Relaxed surfaces of Mn5Si3 (P63/mcm)

Miller indices refer to the conventional cell with roughly a = 6.9 Å, c = 4.8 Å. A slab's termination, or an adsorbate's site, needn't be the most stable one. Unless it was free, the lattice is the bulk crystal's, which may come from another functional.

A (10-12) slab with S added as an adsorbate (40 Mn, 1 S and 24 Si atoms, net moment 97.4 μB), relaxed in RPBE with the first 32 atoms held:
65
Lattice="6.9675 0 0 0 13.0035 0 0 0 22.8115" pbc="T T F"
Si 5.551 3.591 6.005
Si 4.901 10.093 6.005
Mn 0.109 5.433 6.333
Mn 3.375 11.935 6.333
Si 2.719 1.305 6.718
Mn 0.677 2.611 6.691
Si 0.764 7.807 6.718
Mn 2.806 9.112 6.691
Mn 5.161 1.431 6.999
Mn 5.29 7.933 6.999
Mn 3.401 3.595 7.077
Mn 0.082 10.096 7.077
Si 4.812 5.618 7.501
Si 5.639 12.119 7.501
Mn 2.589 6.5 7.569
Mn 0.895 13.002 7.569
Si 1.355 4.46 8.19
Si 2.129 10.962 8.19
Mn 6.026 3.735 8.554
Mn 6.904 6.441 8.631
Mn 4.425 10.237 8.554
Mn 3.547 12.943 8.631
Mn 1.788 2.192 9.06
Si 4.196 2.289 9.097
Mn 1.696 8.694 9.06
Si 6.255 8.79 9.097
Mn 3.457 4.603 9.377
Mn 0.027 11.105 9.377
Mn 6.214 0.982 9.547
Mn 4.237 7.484 9.547
Si 2.023 6.479 9.982
Si 1.461 12.98 9.982
Si 4.941 11.941 10.333
Si 5.52 5.437 10.357
Mn 0.762 4.42 10.763
Mn 2.727 10.933 10.751
Mn 3.497 0.824 10.934
Mn 6.942 7.321 10.924
Si 2.798 3.133 11.246
Mn 5.217 3.206 11.233
Si 0.709 9.632 11.214
Mn 5.266 9.718 11.254
Mn 0.92 1.712 11.746
Mn 3.442 5.477 11.665
Mn 2.588 8.224 11.706
Mn 0.058 11.974 11.685
Si 5.594 0.943 12.105
Si 4.863 7.435 12.124
Si 1.38 6.338 12.713
Mn 4.364 11.901 12.738
Mn 6.12 5.403 12.824
Si 2.135 12.802 12.781
Mn 6.903 8.323 13.226
Mn 3.589 1.776 13.296
Mn 1.766 4.013 13.326
Mn 1.69 10.479 13.309
Mn 6.337 2.851 13.44
Si 4.229 4.066 13.525
Mn 4.182 9.282 13.627
Si 6.204 10.607 13.591
Mn 6.8 0.003 13.968
Mn 3.611 6.443 13.961
Si 1.383 1.792 14.268
Si 2.085 8.296 14.277
S 0.035 4.514 14.749

A (10-12) slab with S added as an adsorbate (40 Mn, 1 S and 24 Si atoms, net moment 101.4 μB), relaxed in RPBE with the first 32 atoms held:
65
Lattice="6.9675 0 0 0 13.0035 0 0 0 22.8115" pbc="T T F"
Si 5.551 3.591 6.005
Si 4.901 10.093 6.005
Mn 0.109 5.433 6.333
Mn 3.375 11.935 6.333
Si 2.719 1.305 6.718
Mn 0.677 2.611 6.691
Si 0.764 7.807 6.718
Mn 2.806 9.112 6.691
Mn 5.161 1.431 6.999
Mn 5.29 7.933 6.999
Mn 3.401 3.595 7.077
Mn 0.082 10.096 7.077
Si 4.812 5.618 7.501
Si 5.639 12.119 7.501
Mn 2.589 6.5 7.569
Mn 0.895 13.002 7.569
Si 1.355 4.46 8.19
Si 2.129 10.962 8.19
Mn 6.026 3.735 8.554
Mn 6.904 6.441 8.631
Mn 4.425 10.237 8.554
Mn 3.547 12.943 8.631
Mn 1.788 2.192 9.06
Si 4.196 2.289 9.097
Mn 1.696 8.694 9.06
Si 6.255 8.79 9.097
Mn 3.457 4.603 9.377
Mn 0.027 11.105 9.377
Mn 6.214 0.982 9.547
Mn 4.237 7.484 9.547
Si 2.023 6.479 9.982
Si 1.461 12.98 9.982
Si 5.512 5.43 10.337
Si 4.925 11.941 10.376
Mn 0.788 4.469 10.733
Mn 2.718 10.942 10.783
Mn 6.936 7.315 10.935
Mn 3.489 0.829 10.951
Si 2.791 3.138 11.232
Si 0.696 9.621 11.221
Mn 5.236 9.712 11.243
Mn 5.238 3.199 11.283
Mn 0.908 1.733 11.749
Mn 3.43 5.472 11.685
Mn 0.062 11.959 11.669
Mn 2.541 8.186 11.758
Si 5.626 0.912 11.992
Si 4.833 7.451 12.129
Mn 6.06 5.401 12.775
Si 1.333 6.286 12.785
Si 2.107 12.776 12.773
Mn 4.391 12.039 12.979
Mn 6.884 8.286 13.246
Mn 3.516 1.779 13.269
Mn 1.745 3.952 13.322
Mn 1.695 10.466 13.322
Si 6.221 10.567 13.526
Si 4.214 4.07 13.563
Mn 4.173 9.275 13.673
Mn 6.059 2.498 13.912
Mn 6.848 12.932 13.948
Mn 3.587 6.45 13.983
Si 1.37 1.77 14.28
Si 2.063 8.29 14.317
S 4.806 0.6 14.787

A (10-12) slab (40 Mn and 24 Si atoms, net moment 101.1 μB), relaxed in RPBE with the first 32 atoms held:
64
Lattice="6.9675 0 0 0 13.0035 0 0 0 22.8115" pbc="T T F"
Si 5.551 3.591 6.005
Si 4.901 10.093 6.005
Mn 0.109 5.433 6.333
Mn 3.375 11.935 6.333
Si 2.719 1.305 6.718
Mn 0.677 2.611 6.691
Si 0.764 7.807 6.718
Mn 2.806 9.112 6.691
Mn 5.161 1.431 6.999
Mn 5.29 7.933 6.999
Mn 3.401 3.595 7.077
Mn 0.082 10.096 7.077
Si 4.812 5.618 7.501
Si 5.639 12.119 7.501
Mn 2.589 6.5 7.569
Mn 0.895 13.002 7.569
Si 1.355 4.46 8.19
Si 2.129 10.962 8.19
Mn 6.026 3.735 8.554
Mn 6.904 6.441 8.631
Mn 4.425 10.237 8.554
Mn 3.547 12.943 8.631
Mn 1.788 2.192 9.06
Si 4.196 2.289 9.097
Mn 1.696 8.694 9.06
Si 6.255 8.79 9.097
Mn 3.457 4.603 9.377
Mn 0.027 11.105 9.377
Mn 6.214 0.982 9.547
Mn 4.237 7.484 9.547
Si 2.023 6.479 9.982
Si 1.461 12.98 9.982
Si 5.508 5.434 10.328
Si 4.944 11.935 10.329
Mn 0.755 4.429 10.764
Mn 2.73 10.929 10.763
Mn 3.511 0.808 10.935
Mn 6.94 7.31 10.935
Si 2.774 3.122 11.215
Si 0.711 9.624 11.216
Mn 5.182 3.218 11.252
Mn 5.271 9.721 11.253
Mn 3.422 5.471 11.68
Mn 0.064 11.973 11.68
Mn 0.942 1.678 11.757
Mn 2.542 8.178 11.757
Si 5.614 0.95 12.122
Si 4.838 7.453 12.122
Mn 6.072 5.413 12.741
Mn 4.38 11.915 12.742
Si 1.329 6.294 12.812
Si 2.155 12.797 12.813
Mn 3.567 1.815 13.234
Mn 6.886 8.317 13.236
Mn 1.807 3.979 13.311
Mn 1.679 10.481 13.312
Mn 6.292 2.8 13.622
Si 4.248 4.105 13.593
Mn 4.162 9.302 13.623
Si 6.204 10.607 13.592
Mn 3.594 6.48 13.981
Mn 6.859 12.982 13.98
Si 1.418 1.819 14.306
Si 2.067 8.32 14.306
